Relaxed structures from a DFT study of the hcp Ru(0001) / 12.3 H atoms per nm² / hcp Ru(0001) junction

They can include metastable forms and reference structures, such as a clean host or a free molecule. Learned potentials proposed many of the starting structures, and made any amorphous part.

The stack (H7Ru90), relaxed in r2SCAN under constraints:
97
Lattice="8.113 0 0 -4.0565 7.0261 0 0 0 33" pbc="T T F"
Ru 0 1.561 6.5
Ru 2.704 1.561 6.5
Ru 5.409 1.561 6.5
Ru -1.352 3.903 6.5
Ru 1.352 3.903 6.5
Ru 4.057 3.903 6.5
Ru -2.704 6.245 6.5
Ru 0 6.245 6.5
Ru 2.704 6.245 6.5
Ru 0 0 8.631
Ru 2.704 0 8.631
Ru 5.409 0 8.631
Ru -1.352 2.342 8.631
Ru 1.352 2.342 8.631
Ru 4.057 2.342 8.631
Ru -2.704 4.684 8.631
Ru 0 4.684 8.631
Ru 2.704 4.684 8.631
Ru 0.002 1.561 10.752
Ru 2.702 1.56 10.753
Ru 5.409 1.557 10.752
Ru -1.348 3.906 10.753
Ru 1.351 3.906 10.755
Ru 4.053 3.906 10.752
Ru -2.704 6.248 10.752
Ru 0.001 6.243 10.755
Ru 2.703 6.244 10.754
Ru 0.003 0.002 12.899
Ru -1.327 2.334 12.877
Ru 1.347 2.345 12.897
Ru 4.036 2.331 12.872
Ru -2.699 4.71 12.877
Ru -0.001 4.684 12.899
Ru 2.697 4.686 12.894
Ru -1.353 7.021 12.897
Ru 1.35 7.019 12.894
H 5.421 3.131 13.974
Ru -0.001 1.589 15.032
Ru 2.696 1.556 15.016
Ru 1.32 3.895 15.029
Ru -2.68 6.23 15.032
Ru -0.023 6.222 15.029
Ru 2.703 6.244 14.998
Ru 5.416 1.561 15.054
Ru -1.328 3.917 15.105
Ru 4.06 3.91 15.056
H 1.353 0.781 16.165
H 4.048 0.78 16.167
H 6.768 0.777 16.179
H 2.699 3.116 16.167
H 1.353 5.466 16.174
H 4.057 5.473 16.178
Ru 0.009 0.005 17.332
Ru 5.4 0.003 17.333
Ru -1.349 2.376 17.288
Ru 1.327 2.355 17.315
Ru 4.078 2.354 17.318
Ru -2.674 4.67 17.288
Ru -0.029 4.668 17.288
Ru 2.703 4.675 17.332
Ru -1.353 6.998 17.316
Ru -0.002 1.568 19.438
Ru 2.703 1.56 19.435
Ru 5.41 1.567 19.437
Ru -1.352 3.902 19.431
Ru 1.345 3.9 19.436
Ru 4.063 3.9 19.437
Ru -2.699 6.239 19.438
Ru -0.006 6.24 19.436
Ru 2.704 6.244 19.444
Ru 0.001 0 21.576
Ru 5.407 0 21.575
Ru -1.353 2.343 21.574
Ru 1.351 2.342 21.576
Ru 4.056 2.342 21.576
Ru -2.704 4.683 21.574
Ru -0.001 4.683 21.574
Ru 2.703 4.683 21.575
Ru -1.353 7.025 21.576
Ru -0.001 1.561 23.699
Ru 2.704 1.561 23.699
Ru 5.408 1.561 23.699
Ru -1.353 3.903 23.699
Ru 1.352 3.903 23.699
Ru 4.056 3.903 23.699
Ru -2.705 6.245 23.699
Ru -0.001 6.245 23.699
Ru 2.704 6.245 23.699
Ru -0.001 0 25.83
Ru 2.704 0 25.83
Ru 5.408 0 25.83
Ru -1.353 2.342 25.83
Ru 1.352 2.342 25.83
Ru 4.056 2.342 25.83
Ru -2.705 4.684 25.83
Ru -0.001 4.684 25.83
Ru 2.704 4.684 25.83

The stack (H7Ru90), relaxed in r2SCAN under constraints:
97
Lattice="8.113 0 0 -4.0565 7.0261 0 0 0 33" pbc="T T F"
Ru 0 1.561 6.5
Ru 2.704 1.561 6.5
Ru 5.409 1.561 6.5
Ru -1.352 3.903 6.5
Ru 1.352 3.903 6.5
Ru 4.057 3.903 6.5
Ru -2.704 6.245 6.5
Ru 0 6.245 6.5
Ru 2.704 6.245 6.5
Ru 0 0 8.631
Ru 2.704 0 8.631
Ru 5.409 0 8.631
Ru -1.352 2.342 8.631
Ru 1.352 2.342 8.631
Ru 4.057 2.342 8.631
Ru -2.704 4.684 8.631
Ru 0 4.684 8.631
Ru 2.704 4.684 8.631
Ru -0.005 1.559 10.747
Ru 2.712 1.563 10.747
Ru 5.406 1.561 10.75
Ru -1.358 3.905 10.75
Ru 1.357 3.91 10.746
Ru 4.057 3.904 10.751
Ru -2.706 6.239 10.752
Ru 0.003 6.247 10.75
Ru 2.703 6.244 10.751
Ru 5.412 0.003 12.913
Ru 4.066 2.345 12.907
Ru 6.727 2.329 12.881
Ru 1.376 2.358 12.858
Ru 0.001 4.713 12.885
Ru 2.71 4.692 12.909
Ru 5.399 4.679 12.902
Ru -1.327 7.014 12.885
Ru 4.027 7.005 12.884
H 1.348 0.79 13.97
H 0.005 3.115 13.967
Ru 4.074 3.914 15.038
Ru 0.032 6.257 15.043
Ru -0.033 1.548 15.107
Ru 2.739 1.554 15.062
Ru 5.409 1.559 15.064
Ru -1.379 3.887 15.066
Ru 1.357 3.942 15.067
Ru -2.733 6.224 15.06
Ru 2.699 6.242 15.063
H -1.34 5.456 16.15
H 2.705 3.125 16.153
Ru -1.36 2.369 17.212
Ru 1.327 2.368 17.235
Ru 4.087 2.366 17.23
Ru -1.35 7.019 17.218
Ru 1.358 7.003 17.188
Ru 4.044 6.997 17.196
Ru 0.019 4.671 17.265
Ru 2.705 4.707 17.259
Ru 5.388 4.667 17.262
H 1.348 0.776 18.335
H 4.06 0.774 18.336
H 6.758 0.778 18.337
Ru -0.005 1.587 19.447
Ru 5.411 1.587 19.448
Ru -1.354 3.906 19.4
Ru 1.351 3.911 19.405
Ru 4.057 3.91 19.403
Ru -2.707 6.207 19.431
Ru 0.002 6.207 19.435
Ru 2.703 6.209 19.431
Ru 2.705 1.588 19.45
Ru -1.353 2.349 21.57
Ru 1.351 2.349 21.569
Ru 4.056 2.349 21.571
Ru -0.001 4.681 21.567
Ru 2.704 4.682 21.566
Ru 5.407 4.681 21.566
Ru -1.353 7.018 21.57
Ru 1.351 7.018 21.57
Ru 4.055 7.018 21.568
Ru -0.001 1.56 23.686
Ru 2.703 1.56 23.686
Ru 5.408 1.56 23.686
Ru -1.353 3.902 23.686
Ru 1.351 3.902 23.686
Ru 4.055 3.902 23.686
Ru -2.705 6.244 23.686
Ru -0.001 6.244 23.686
Ru 2.703 6.244 23.686
Ru 1.351 2.341 25.817
Ru 4.055 2.341 25.817
Ru 6.76 2.341 25.817
Ru -0.001 4.683 25.817
Ru 2.703 4.683 25.817
Ru 5.408 4.683 25.817
Ru -1.353 7.025 25.817
Ru 1.351 7.025 25.817
Ru 4.055 7.025 25.817

The stack (H7Ru90), relaxed in r2SCAN under constraints:
97
Lattice="8.113 0 0 -4.0565 7.0261 0 0 0 33" pbc="T T F"
Ru 0 1.561 6.5
Ru 2.704 1.561 6.5
Ru 5.409 1.561 6.5
Ru -1.352 3.903 6.5
Ru 1.352 3.903 6.5
Ru 4.057 3.903 6.5
Ru -2.704 6.245 6.5
Ru 0 6.245 6.5
Ru 2.704 6.245 6.5
Ru 0 0 8.631
Ru 2.704 0 8.631
Ru 5.409 0 8.631
Ru -1.352 2.342 8.631
Ru 1.352 2.342 8.631
Ru 4.057 2.342 8.631
Ru -2.704 4.684 8.631
Ru 0 4.684 8.631
Ru 2.704 4.684 8.631
Ru 0.005 1.564 10.748
Ru 5.405 1.567 10.748
Ru -1.355 3.905 10.748
Ru -2.701 6.246 10.75
Ru -0.007 6.247 10.748
Ru 2.708 6.244 10.747
Ru 2.703 1.564 10.753
Ru 1.353 3.898 10.75
Ru 4.057 3.901 10.751
Ru 2.704 0.005 12.903
Ru 5.38 0.017 12.861
Ru 1.357 2.345 12.905
Ru 4.052 2.346 12.909
Ru -1.355 2.375 12.887
Ru -2.701 4.678 12.907
Ru -0.026 4.67 12.888
Ru 2.726 4.661 12.883
Ru -4.026 7.02 12.877
H 6.76 0.779 13.959
H 1.348 5.462 13.969
Ru 2.726 1.574 15.042
Ru 4.064 3.871 15.044
Ru -2.674 6.228 15.019
Ru -0.003 1.6 15.064
Ru 5.387 1.584 15.093
Ru -1.358 3.897 15.068
Ru 1.344 3.875 15.078
Ru 2.696 6.248 15.084
Ru -0.026 6.259 15.089
H 1.349 0.761 16.144
H 4.079 5.477 16.152
Ru 2.73 0.017 17.234
Ru 5.404 0.038 17.217
Ru 1.324 2.349 17.235
Ru 4.086 2.326 17.218
Ru 6.752 2.344 17.237
Ru 5.416 4.645 17.236
Ru -0.014 4.658 17.183
Ru 2.703 4.678 17.218
Ru 8.088 0.024 17.284
H 2.712 3.117 18.345
H -1.351 5.465 18.34
H 1.344 5.467 18.328
Ru 2.707 1.54 19.427
Ru -0.013 1.562 19.404
Ru 5.413 1.565 19.403
Ru -1.359 3.866 19.43
Ru 4.083 3.903 19.434
Ru -2.726 6.256 19.426
Ru 2.722 6.268 19.431
Ru 1.331 3.883 19.454
Ru 0.001 6.273 19.451
Ru 2.701 0.003 21.572
Ru 5.411 0.007 21.568
Ru 8.11 0.003 21.567
Ru 1.348 2.336 21.568
Ru 4.06 2.339 21.568
Ru 6.758 2.338 21.566
Ru -0.004 4.679 21.57
Ru 2.707 4.683 21.568
Ru 5.406 4.68 21.57
Ru -0.002 1.561 23.686
Ru 2.703 1.561 23.686
Ru 5.407 1.561 23.686
Ru -1.354 3.903 23.686
Ru 1.351 3.903 23.686
Ru 4.055 3.903 23.686
Ru -2.706 6.245 23.686
Ru -0.002 6.245 23.686
Ru 2.703 6.245 23.686
Ru 2.703 -0.001 25.817
Ru 5.407 -0.001 25.817
Ru 8.111 -0.001 25.817
Ru 1.351 2.341 25.817
Ru 4.055 2.341 25.817
Ru 6.759 2.341 25.817
Ru -0.002 4.684 25.817
Ru 2.703 4.684 25.817
Ru 5.407 4.684 25.817

One of the parted halves (H5Ru36), relaxed in r2SCAN with the first 18 atoms held:
41
Lattice="8.113 0 0 -4.0565 7.0261 0 0 0 33" pbc="T T F"
Ru 0 1.561 6.5
Ru 2.704 1.561 6.5
Ru 5.409 1.561 6.5
Ru -1.352 3.903 6.5
Ru 1.352 3.903 6.5
Ru 4.057 3.903 6.5
Ru -2.704 6.245 6.5
Ru 0 6.245 6.5
Ru 2.704 6.245 6.5
Ru 0 0 8.631
Ru 2.704 0 8.631
Ru 5.409 0 8.631
Ru -1.352 2.342 8.631
Ru 1.352 2.342 8.631
Ru 4.057 2.342 8.631
Ru -2.704 4.684 8.631
Ru 0 4.684 8.631
Ru 2.704 4.684 8.631
Ru 2.705 1.563 10.744
Ru 1.357 3.904 10.736
Ru 4.05 3.899 10.748
Ru -2.706 6.243 10.746
Ru 0.004 6.242 10.746
Ru 2.699 6.238 10.75
Ru 0.002 1.559 10.756
Ru 5.407 1.559 10.753
Ru -1.351 3.905 10.756
Ru -0.006 0.025 12.832
Ru 2.715 0.005 12.829
Ru 5.399 0.033 12.818
Ru 1.333 2.327 12.833
Ru 4.08 2.316 12.817
Ru 6.753 2.338 12.793
Ru -2.688 4.666 12.832
Ru -0.021 4.674 12.831
Ru 2.709 4.686 12.904
H 1.356 0.808 13.905
H 1.35 3.895 13.891
H 4.059 3.888 13.887
H -1.326 5.458 13.902
H 2.701 6.242 13.889

One of the parted halves (H2Ru54), relaxed in r2SCAN with the first 18 atoms held:
56
Lattice="8.113 0 0 -4.0565 7.0261 0 0 0 33" pbc="T T F"
Ru 0 1.56 23.686
Ru 2.704 1.56 23.686
Ru 5.409 1.56 23.686
Ru -1.352 3.902 23.686
Ru 1.352 3.902 23.686
Ru 4.056 3.902 23.686
Ru -2.704 6.244 23.686
Ru 0 6.244 23.686
Ru 2.704 6.244 23.686
Ru 1.352 2.341 25.817
Ru 4.056 2.341 25.817
Ru 6.761 2.341 25.817
Ru 0 4.683 25.817
Ru 2.704 4.683 25.817
Ru 5.409 4.683 25.817
Ru -1.352 7.025 25.817
Ru 1.352 7.025 25.817
Ru 4.056 7.025 25.817
H 5.408 3.126 14.141
H 1.352 5.468 14.154
Ru 0.002 1.556 15.245
Ru 2.701 1.556 15.245
Ru 5.409 1.558 15.223
Ru -1.353 3.898 15.226
Ru 1.352 3.886 15.22
Ru 4.056 3.898 15.226
Ru -2.704 6.247 15.245
Ru -0.014 6.249 15.22
Ru 2.718 6.249 15.22
Ru 0.006 0.002 17.289
Ru 2.698 0.002 17.289
Ru -1.35 2.338 17.278
Ru 1.352 2.334 17.287
Ru 4.054 2.338 17.278
Ru -2.705 4.684 17.278
Ru 0.008 4.688 17.278
Ru 2.696 4.688 17.279
Ru 1.352 7.014 17.278
Ru -0.003 1.562 19.419
Ru 2.707 1.562 19.419
Ru 5.408 1.559 19.408
Ru -1.351 3.902 19.407
Ru 1.352 3.901 19.417
Ru 4.055 3.903 19.407
Ru -2.704 6.243 19.419
Ru -0.003 6.245 19.416
Ru 2.707 6.245 19.416
Ru 1.352 2.341 21.572
Ru 4.059 2.342 21.57
Ru 6.758 2.342 21.57
Ru 0 4.683 21.569
Ru 2.704 4.684 21.569
Ru 5.409 4.68 21.569
Ru -1.352 7.025 21.572
Ru 1.352 7.024 21.569
Ru 4.056 7.024 21.572

One of the parted halves (H3Ru36), relaxed in r2SCAN with the first 18 atoms held:
39
Lattice="8.113 0 0 -4.0565 7.0261 0 0 0 33" pbc="T T F"
Ru 0 1.561 6.5
Ru 2.704 1.561 6.5
Ru 5.409 1.561 6.5
Ru -1.352 3.903 6.5
Ru 1.352 3.903 6.5
Ru 4.057 3.903 6.5
Ru -2.704 6.245 6.5
Ru 0 6.245 6.5
Ru 2.704 6.245 6.5
Ru 0 0 8.631
Ru 2.704 0 8.631
Ru 5.409 0 8.631
Ru -1.352 2.342 8.631
Ru 1.352 2.342 8.631
Ru 4.057 2.342 8.631
Ru -2.704 4.684 8.631
Ru 0 4.684 8.631
Ru 2.704 4.684 8.631
Ru 1.352 3.905 10.749
Ru 4.056 3.905 10.749
Ru 2.704 6.236 10.744
Ru 0 1.558 10.758
Ru 2.704 1.56 10.761
Ru 5.408 1.558 10.758
Ru -1.352 3.904 10.763
Ru -2.707 6.242 10.755
Ru 0.003 6.242 10.755
Ru -0.003 0.005 12.847
Ru 5.412 0.005 12.847
Ru -1.352 2.36 12.802
Ru 1.34 2.362 12.819
Ru 4.069 2.362 12.82
Ru -2.69 4.668 12.803
Ru -0.014 4.668 12.803
Ru 2.705 4.657 12.83
Ru -1.352 7.009 12.845
H 1.333 0.773 13.892
H 4.076 0.77 13.892
H 2.704 6.219 13.896

One of the parted halves (H4Ru54), relaxed in r2SCAN with the first 18 atoms held:
58
Lattice="8.113 0 0 -4.0565 7.0261 0 0 0 33" pbc="T T F"
Ru 0 1.56 23.686
Ru 2.704 1.56 23.686
Ru 5.409 1.56 23.686
Ru -1.352 3.902 23.686
Ru 1.352 3.902 23.686
Ru 4.056 3.902 23.686
Ru -2.704 6.244 23.686
Ru 0 6.244 23.686
Ru 2.704 6.244 23.686
Ru 1.352 2.341 25.817
Ru 4.056 2.341 25.817
Ru 6.761 2.341 25.817
Ru 0 4.683 25.817
Ru 2.704 4.683 25.817
Ru 5.409 4.683 25.817
Ru -1.352 7.025 25.817
Ru 1.352 7.025 25.817
Ru 4.056 7.025 25.817
H 1.329 0.79 14.127
H 4.044 2.298 14.147
H 6.77 2.302 14.15
H -1.351 5.434 14.138
Ru 5.403 1.541 15.184
Ru 0.016 1.557 15.209
Ru 2.69 1.568 15.208
Ru -1.337 3.912 15.2
Ru 1.363 3.915 15.245
Ru 4.034 3.917 15.217
Ru -2.712 6.233 15.209
Ru 0.02 6.229 15.231
Ru 2.697 6.222 15.249
Ru 5.416 0 17.29
Ru 1.351 2.341 17.29
Ru 4.063 2.343 17.284
Ru 6.755 2.333 17.296
Ru -0.001 4.683 17.272
Ru 2.705 4.684 17.279
Ru 5.408 4.678 17.28
Ru -1.352 7.021 17.282
Ru 4.05 7.025 17.286
Ru 0.001 1.562 19.41
Ru 2.705 1.562 19.402
Ru 5.405 1.559 19.416
Ru -1.351 3.903 19.411
Ru 1.352 3.904 19.412
Ru 4.055 3.903 19.413
Ru -2.705 6.241 19.405
Ru 0.002 6.242 19.41
Ru 2.702 6.241 19.42
Ru 0.003 0.001 21.568
Ru 2.702 0 21.567
Ru 5.408 0 21.571
Ru -1.353 2.342 21.568
Ru 1.353 2.339 21.569
Ru 4.056 2.341 21.569
Ru -2.702 4.684 21.568
Ru -0.003 4.683 21.569
Ru 2.704 4.681 21.574

One of the parted halves (H4Ru54), relaxed in r2SCAN with the first 18 atoms held:
58
Lattice="8.113 0 0 -4.0565 7.0261 0 0 0 33" pbc="T T F"
Ru 0 1.561 6.5
Ru 2.704 1.561 6.5
Ru 5.409 1.561 6.5
Ru -1.352 3.903 6.5
Ru 1.352 3.903 6.5
Ru 4.057 3.903 6.5
Ru -2.704 6.245 6.5
Ru 0 6.245 6.5
Ru 2.704 6.245 6.5
Ru 0 0 8.631
Ru 2.704 0 8.631
Ru 5.409 0 8.631
Ru -1.352 2.342 8.631
Ru 1.352 2.342 8.631
Ru 4.057 2.342 8.631
Ru -2.704 4.684 8.631
Ru 0 4.684 8.631
Ru 2.704 4.684 8.631
Ru -0.001 1.563 10.748
Ru 2.704 1.563 10.747
Ru 5.408 1.561 10.75
Ru -1.35 3.901 10.749
Ru 4.056 3.903 10.748
Ru -2.706 6.244 10.743
Ru 0.003 6.244 10.749
Ru 2.703 6.244 10.749
Ru 1.351 3.905 10.75
Ru 0.002 0.001 12.904
Ru 2.7 0 12.898
Ru 5.411 0.001 12.907
Ru -1.351 2.342 12.907
Ru 1.353 2.341 12.908
Ru 4.054 2.345 12.901
Ru -2.704 4.686 12.904
Ru -0.003 4.684 12.912
Ru 2.706 4.685 12.916
Ru 0.001 1.564 15.045
Ru 2.71 1.557 15.025
Ru 5.4 1.563 15.022
Ru -1.356 3.902 15.036
Ru 1.35 3.905 15.035
Ru 4.062 3.899 15.035
Ru -2.702 6.247 15.039
Ru -0.003 6.254 15.031
Ru 2.705 6.25 15.03
Ru 0.019 0.002 17.073
Ru 2.683 0.001 17.069
Ru -1.331 2.338 17.116
Ru 1.353 2.326 17.085
Ru 4.036 2.341 17.135
Ru -2.698 4.715 17.1
Ru -0.011 4.694 17.107
Ru 2.708 4.705 17.108
Ru 1.362 7.015 17.112
H 5.384 1.54 18.164
H -0.023 3.109 18.18
H 4.022 3.903 18.168
H 1.347 5.489 18.189

One of the parted halves (H3Ru36), relaxed in r2SCAN with the first 18 atoms held:
39
Lattice="8.113 0 0 -4.0565 7.0261 0 0 0 33" pbc="T T F"
Ru 0 1.56 23.686
Ru 2.704 1.56 23.686
Ru 5.409 1.56 23.686
Ru -1.352 3.902 23.686
Ru 1.352 3.902 23.686
Ru 4.056 3.902 23.686
Ru -2.704 6.244 23.686
Ru 0 6.244 23.686
Ru 2.704 6.244 23.686
Ru 1.352 2.341 25.817
Ru 4.056 2.341 25.817
Ru 6.761 2.341 25.817
Ru 0 4.683 25.817
Ru 2.704 4.683 25.817
Ru 5.409 4.683 25.817
Ru -1.352 7.025 25.817
Ru 1.352 7.025 25.817
Ru 4.056 7.025 25.817
H 1.352 0.776 18.439
H 5.409 3.118 18.439
H 1.352 5.46 18.439
Ru -0.01 1.568 19.494
Ru 2.714 1.568 19.494
Ru 5.408 1.551 19.491
Ru -1.343 3.911 19.494
Ru 1.352 3.893 19.491
Ru 4.046 3.91 19.494
Ru -2.705 6.235 19.491
Ru -0.01 6.252 19.494
Ru 2.714 6.253 19.494
Ru 0.003 0.003 21.561
Ru 2.701 0.003 21.561
Ru 1.352 2.339 21.562
Ru 4.06 2.345 21.561
Ru 6.757 2.345 21.561
Ru 0.003 4.687 21.561
Ru 2.701 4.688 21.561
Ru 5.408 4.681 21.562
Ru 1.352 7.023 21.562

One of the parted halves (H3Ru36), relaxed in r2SCAN with the first 18 atoms held:
39
Lattice="8.113 0 0 -4.0565 7.0261 0 0 0 33" pbc="T T F"
Ru 0 1.561 6.5
Ru 2.704 1.561 6.5
Ru 5.409 1.561 6.5
Ru -1.352 3.903 6.5
Ru 1.352 3.903 6.5
Ru 4.057 3.903 6.5
Ru -2.704 6.245 6.5
Ru 0 6.245 6.5
Ru 2.704 6.245 6.5
Ru 0 0 8.631
Ru 2.704 0 8.631
Ru 5.409 0 8.631
Ru -1.352 2.342 8.631
Ru 1.352 2.342 8.631
Ru 4.057 2.342 8.631
Ru -2.704 4.684 8.631
Ru 0 4.684 8.631
Ru 2.704 4.684 8.631
Ru 0 1.564 10.749
Ru 2.704 1.564 10.749
Ru 1.352 3.894 10.744
Ru 5.409 1.562 10.763
Ru -1.35 3.9 10.756
Ru 4.054 3.9 10.756
Ru -2.704 6.244 10.76
Ru 0 6.242 10.758
Ru 2.705 6.242 10.758
Ru -0.012 0.021 12.82
Ru 2.717 0.02 12.82
Ru 5.409 0.018 12.802
Ru 1.352 2.316 12.83
Ru 4.071 2.326 12.803
Ru 6.746 2.326 12.803
Ru 0.003 4.69 12.847
Ru 2.702 4.69 12.848
Ru 5.409 4.669 12.845
H 1.352 3.877 13.897
H -1.333 5.456 13.891
H 4.037 5.455 13.891

One of the parted halves (H4Ru54), relaxed in r2SCAN with the first 18 atoms held:
58
Lattice="8.113 0 0 -4.0565 7.0261 0 0 0 33" pbc="T T F"
Ru 0 1.56 23.686
Ru 2.704 1.56 23.686
Ru 5.409 1.56 23.686
Ru -1.352 3.902 23.686
Ru 1.352 3.902 23.686
Ru 4.056 3.902 23.686
Ru -2.704 6.244 23.686
Ru 0 6.244 23.686
Ru 2.704 6.244 23.686
Ru 1.352 2.341 25.817
Ru 4.056 2.341 25.817
Ru 6.761 2.341 25.817
Ru 0 4.683 25.817
Ru 2.704 4.683 25.817
Ru 5.409 4.683 25.817
Ru -1.352 7.025 25.817
Ru 1.352 7.025 25.817
Ru 4.056 7.025 25.817
H 2.689 3.113 14.141
H 5.426 3.11 14.15
H 4.057 5.486 14.142
H -1.338 7.003 14.136
Ru 5.435 1.547 15.226
Ru 2.684 1.554 15.2
Ru -1.33 3.878 15.225
Ru 1.329 3.887 15.233
Ru 4.055 3.897 15.171
Ru 0.014 6.235 15.223
Ru -2.715 6.261 15.202
Ru 2.703 6.264 15.234
Ru -0.004 1.559 15.25
Ru 1.353 2.343 17.285
Ru 4.058 2.334 17.273
Ru 6.758 2.341 17.271
Ru -2.699 4.683 17.273
Ru 0.002 4.691 17.297
Ru 2.697 4.685 17.278
Ru -1.341 7.017 17.292
Ru 1.346 7.018 17.299
Ru 4.054 7.02 17.287
Ru 0 1.56 19.409
Ru 2.704 1.559 19.407
Ru 5.41 1.561 19.415
Ru -1.351 3.9 19.415
Ru 1.35 3.899 19.414
Ru 4.059 3.9 19.4
Ru -2.705 6.243 19.407
Ru 0.001 6.243 19.43
Ru 2.705 6.245 19.414
Ru 2.703 0 21.569
Ru 5.41 0 21.572
Ru 1.355 2.34 21.571
Ru 4.056 2.344 21.567
Ru 6.76 2.342 21.571
Ru 0 4.682 21.572
Ru 2.708 4.681 21.567
Ru 5.406 4.683 21.567
Ru -4.055 7.023 21.57

One of the parted halves (H5Ru36), relaxed in r2SCAN with the first 18 atoms held:
41
Lattice="8.113 0 0 -4.0565 7.0261 0 0 0 33" pbc="T T F"
Ru 0 1.561 6.5
Ru 2.704 1.561 6.5
Ru 5.409 1.561 6.5
Ru -1.352 3.903 6.5
Ru 1.352 3.903 6.5
Ru 4.057 3.903 6.5
Ru -2.704 6.245 6.5
Ru 0 6.245 6.5
Ru 2.704 6.245 6.5
Ru 0 0 8.631
Ru 2.704 0 8.631
Ru 5.409 0 8.631
Ru -1.352 2.342 8.631
Ru 1.352 2.342 8.631
Ru 4.057 2.342 8.631
Ru -2.704 4.684 8.631
Ru 0 4.684 8.631
Ru 2.704 4.684 8.631
Ru 2.705 1.562 10.744
Ru 1.357 3.904 10.735
Ru 4.05 3.899 10.748
Ru -2.706 6.243 10.746
Ru 0.004 6.242 10.746
Ru 2.699 6.238 10.749
Ru 0.002 1.559 10.756
Ru 5.407 1.559 10.753
Ru -1.351 3.904 10.756
Ru -0.006 0.024 12.832
Ru 2.715 0.004 12.829
Ru 5.399 0.033 12.817
Ru 1.333 2.326 12.832
Ru 4.08 2.316 12.817
Ru 6.753 2.337 12.793
Ru -2.687 4.666 12.832
Ru -0.021 4.674 12.831
Ru 2.709 4.686 12.904
H 1.355 0.808 13.905
H 1.35 3.893 13.89
H 4.059 3.887 13.887
H -1.325 5.457 13.903
H 2.7 6.241 13.889

One of the parted halves (H2Ru54), relaxed in r2SCAN with the first 18 atoms held:
56
Lattice="8.113 0 0 -4.0565 7.0261 0 0 0 33" pbc="T T F"
Ru 0 1.56 23.686
Ru 2.704 1.56 23.686
Ru 5.409 1.56 23.686
Ru -1.352 3.902 23.686
Ru 1.352 3.902 23.686
Ru 4.056 3.902 23.686
Ru -2.704 6.244 23.686
Ru 0 6.244 23.686
Ru 2.704 6.244 23.686
Ru 1.352 2.341 25.817
Ru 4.056 2.341 25.817
Ru 6.761 2.341 25.817
Ru 0 4.683 25.817
Ru 2.704 4.683 25.817
Ru 5.409 4.683 25.817
Ru -1.352 7.025 25.817
Ru 1.352 7.025 25.817
Ru 4.056 7.025 25.817
H 2.704 3.125 14.14
H -1.352 5.468 14.155
Ru -0.002 1.556 15.245
Ru 2.705 1.558 15.222
Ru 5.411 1.556 15.245
Ru -1.352 3.885 15.221
Ru 1.353 3.898 15.225
Ru 4.057 3.898 15.226
Ru -2.718 6.249 15.219
Ru 0.014 6.249 15.22
Ru 2.704 6.246 15.246
Ru 5.415 0.002 17.289
Ru 8.107 0.002 17.289
Ru 1.35 2.338 17.278
Ru 4.059 2.338 17.278
Ru 6.761 2.334 17.287
Ru -2.696 4.688 17.278
Ru -0.009 4.688 17.279
Ru 2.704 4.684 17.278
Ru -1.352 7.014 17.278
Ru 0.002 1.562 19.419
Ru 2.704 1.559 19.408
Ru 5.406 1.562 19.419
Ru -1.352 3.901 19.417
Ru 1.35 3.903 19.406
Ru 4.058 3.903 19.407
Ru -2.707 6.245 19.416
Ru 0.003 6.245 19.416
Ru 2.704 6.243 19.419
Ru -1.352 2.341 21.572
Ru 1.355 2.342 21.57
Ru 4.054 2.342 21.57
Ru -2.704 4.684 21.569
Ru -0.001 4.684 21.569
Ru 2.704 4.68 21.569
Ru -4.056 7.025 21.572
Ru -1.352 7.024 21.569
Ru 1.352 7.024 21.572

One of the parted halves (H4Ru36), relaxed in r2SCAN with the first 18 atoms held:
40
Lattice="8.113 0 0 -4.0565 7.0261 0 0 0 33" pbc="T T F"
Ru 0 1.561 6.5
Ru 2.704 1.561 6.5
Ru 5.409 1.561 6.5
Ru -1.352 3.903 6.5
Ru 1.352 3.903 6.5
Ru 4.057 3.903 6.5
Ru -2.704 6.245 6.5
Ru 0 6.245 6.5
Ru 2.704 6.245 6.5
Ru 0 0 8.631
Ru 2.704 0 8.631
Ru 5.409 0 8.631
Ru -1.352 2.342 8.631
Ru 1.352 2.342 8.631
Ru 4.057 2.342 8.631
Ru -2.704 4.684 8.631
Ru 0 4.684 8.631
Ru 2.704 4.684 8.631
Ru -1.35 3.901 10.747
Ru 1.356 3.905 10.739
Ru 0.004 6.242 10.749
Ru 2.7 6.24 10.748
Ru 0.002 1.559 10.763
Ru 2.704 1.562 10.753
Ru 5.407 1.558 10.758
Ru 4.051 3.9 10.753
Ru -2.705 6.244 10.752
Ru 2.716 0.009 12.838
Ru 5.416 0.02 12.795
Ru 8.09 0.009 12.814
Ru 1.336 2.332 12.845
Ru 4.077 2.321 12.827
Ru 6.752 2.327 12.798
Ru -2.696 4.67 12.836
Ru -0.013 4.677 12.836
Ru 2.711 4.699 12.861
H 1.354 0.806 13.896
H 1.339 3.922 13.892
H 4.072 3.915 13.89
H -1.326 5.466 13.902
